Relaxed structures: Fr2AsCl5

One point defect at a time was put into Fr2AsCl5: Cl vacancy (site 1 of 2); Cl vacancy (site 2 of 2); Fr vacancy. The perfect cell has 32 atoms. Its lattice was held, and the atoms relaxed.

Fr2AsCl5 (I4mm), relaxed in PBEsol:
{"group": "I4mm", "cell": {"a": 7.753, "c": 9.417}, "sites": [["As", "2a", 0, 0, 0.2414], ["Cl", "2a", 0, 0, 0.0058], ["Cl", "8c", 0.2266, 0.2266, 0.2513], ["Fr", "4b", 0, 0.5, 0.0012]]}

A neutral Cl vacancy (site 1 of 2) in Fr2AsCl5 (I4mm), 32-atom cell, spin-polarized, relaxed in r2SCAN:
{"group": "I4mm", "cell": {"a": 11.114, "c": 19.133}, "sites": [["As", "2a", 0, 0, 0.1226], ["As", "2a", 0, 0, 0.62], ["As", "4b", 0, 0.5, 0.3719], ["Cl", "2a", 0, 0, 0.0069], ["Cl", "4b", 0, 0.5, 0.2563], ["Cl", "8d", 0, 0.225, 0.1265], ["Cl", "8d", 0, 0.2253, 0.6219], ["Cl", "8d", 0, 0.2743, 0.8758], ["Cl", "8d", 0, 0.2744, 0.376], ["Fr", "8c", 0.247, 0.247, 0.7495], ["Fr", "8c", 0.2477, 0.2477, 0.0006]]}

A neutral Cl vacancy (site 1 of 2) in Fr2AsCl5 (I4mm), 32-atom cell, spin-polarized, relaxed in PBEsol:
{"group": "I4mm", "cell": {"a": 10.964, "c": 18.835}, "sites": [["As", "2a", 0, 0, 0.1221], ["As", "2a", 0, 0, 0.6217], ["As", "4b", 0, 0.5, 0.3715], ["Cl", "2a", 0, 0, 0.004], ["Cl", "4b", 0, 0.5, 0.2538], ["Cl", "8d", 0, 0.2263, 0.6219], ["Cl", "8d", 0, 0.2265, 0.1266], ["Cl", "8d", 0, 0.2732, 0.3766], ["Cl", "8d", 0, 0.2734, 0.8762], ["Fr", "8c", 0.247, 0.247, 0.7498], ["Fr", "8c", 0.2477, 0.2477, 0.001]]}

A neutral Cl vacancy (site 2 of 2) in Fr2AsCl5 (I4mm), 32-atom cell, spin-polarized, relaxed in r2SCAN:
31
Lattice="7.8589 -7.8589 0 -7.8589 -7.8589 0 0 7.8589 -9.5665" pbc="T T T"
Fr -3.987 -0.063 -9.484
Fr 0.063 3.987 -9.484
Cl -2.137 -5.722 -7.185
Cl 2.158 -5.698 -7.183
Cl -2.139 -2.181 -7.17
Cl 5.698 -2.158 -7.183
Cl 2.139 -2.139 -7.18
Cl 2.181 2.139 -7.17
Cl -2.177 2.177 -7.178
As -3.879 -3.98 -7.089
As 3.939 -3.939 -7.1
Cl -5.68 -2.179 -7.148
Cl -3.882 -3.977 -4.877
Fr 0.056 -3.876 -4.855
Cl 3.927 -3.927 -4.889
Fr 3.876 -0.056 -4.855
Fr 0.056 -11.713 -4.699
Fr 3.854 -7.915 -4.699
Cl 1.992 -9.851 -2.373
Cl -1.877 -9.516 -2.417
As -0.146 -7.713 -2.353
Cl -6.036 -6.139 -2.388
Cl 6.126 -6.126 -2.406
Cl 1.657 -5.982 -2.417
Cl -1.719 -1.823 -2.388
Cl 1.811 -1.811 -2.377
As 0.034 -0.034 -2.308
Fr 0.049 -11.7 -0.092
Fr 3.842 -7.908 -0.092
Cl -0.177 -7.682 -0.145
Cl 0.018 -0.018 -0.097

A neutral Cl vacancy (site 2 of 2) in Fr2AsCl5 (I4mm), 32-atom cell, spin-polarized, relaxed in PBEsol:
31
Lattice="7.7528 -7.7528 0 -7.7528 -7.7528 0 0 7.7528 -9.4173" pbc="T T T"
Fr -3.93 -0.063 -9.346
Fr 0.063 3.93 -9.346
Cl -2.093 -5.66 -7.072
Cl 2.117 -5.63 -7.081
Cl -2.099 -2.142 -7.065
Cl 2.101 -2.101 -7.073
Cl 5.63 -2.117 -7.081
Cl -2.136 2.136 -7.085
Cl 2.142 2.099 -7.065
As -3.827 -3.926 -6.969
As 3.882 -3.882 -6.987
Cl -5.608 -2.145 -7.046
Cl 3.877 -3.877 -4.767
Fr 0.055 -3.83 -4.787
Fr 3.83 -0.055 -4.787
Cl -3.831 -3.922 -4.745
Fr 0.051 -11.56 -4.638
Fr 3.807 -7.804 -4.638
Cl 1.939 -9.692 -2.354
Cl -1.861 -9.4 -2.385
Cl -5.942 -6.048 -2.358
Cl 6.034 -6.034 -2.377
Cl 1.647 -5.892 -2.385
Cl -1.704 -1.811 -2.358
As -0.135 -7.617 -2.316
Cl 1.796 -1.796 -2.349
As 0.037 -0.037 -2.266
Fr 0.045 -11.544 -0.099
Fr 3.791 -7.798 -0.099
Cl -0.191 -7.562 -0.103
Cl 0.022 -0.022 -0.047

A neutral Fr vacancy in Fr2AsCl5 (I4mm), 32-atom cell, spin-polarized, relaxed in r2SCAN:
{"group": "Fmm2", "cell": {"a": 15.718, "b": 15.718, "c": 19.133}, "sites": [["As", "8c", 0, 0.2487, 0.8672], ["As", "8d", 0.2482, 0, 0.1194], ["Cl", "8c", 0, 0.2484, 0.7529], ["Cl", "8d", 0.2474, 0, 0.5034], ["Cl", "16e", 0.1086, 0.1452, 0.379], ["Cl", "16e", 0.112, 0.1356, 0.8764], ["Cl", "16e", 0.1355, 0.1148, 0.6254], ["Cl", "16e", 0.1408, 0.1106, 0.1234], ["Fr", "4a", 0, 0, 0.006], ["Fr", "4a", 0, 0, 0.5002], ["Fr", "4a", 0, 0, 0.7476], ["Fr", "8b", 0.25, 0.25, 0.0027], ["Fr", "8b", 0.25, 0.25, 0.2487]]}

A neutral Fr vacancy in Fr2AsCl5 (I4mm), 32-atom cell, spin-polarized, relaxed in PBEsol:
{"group": "Fmm2", "cell": {"a": 15.506, "b": 15.506, "c": 18.835}, "sites": [["As", "8c", 0, 0.2485, 0.8675], ["As", "8d", 0.2488, 0, 0.1186], ["Cl", "8c", 0, 0.2482, 0.7507], ["Cl", "8d", 0.2475, 0, 0.5004], ["Cl", "16e", 0.1101, 0.144, 0.3796], ["Cl", "16e", 0.113, 0.1349, 0.8771], ["Cl", "16e", 0.1356, 0.114, 0.6261], ["Cl", "16e", 0.1406, 0.1117, 0.1236], ["Fr", "4a", 0, 0, 0.0055], ["Fr", "4a", 0, 0, 0.4992], ["Fr", "4a", 0, 0, 0.7497], ["Fr", "8b", 0.25, 0.25, 0.0023], ["Fr", "8b", 0.25, 0.25, 0.2502]]}
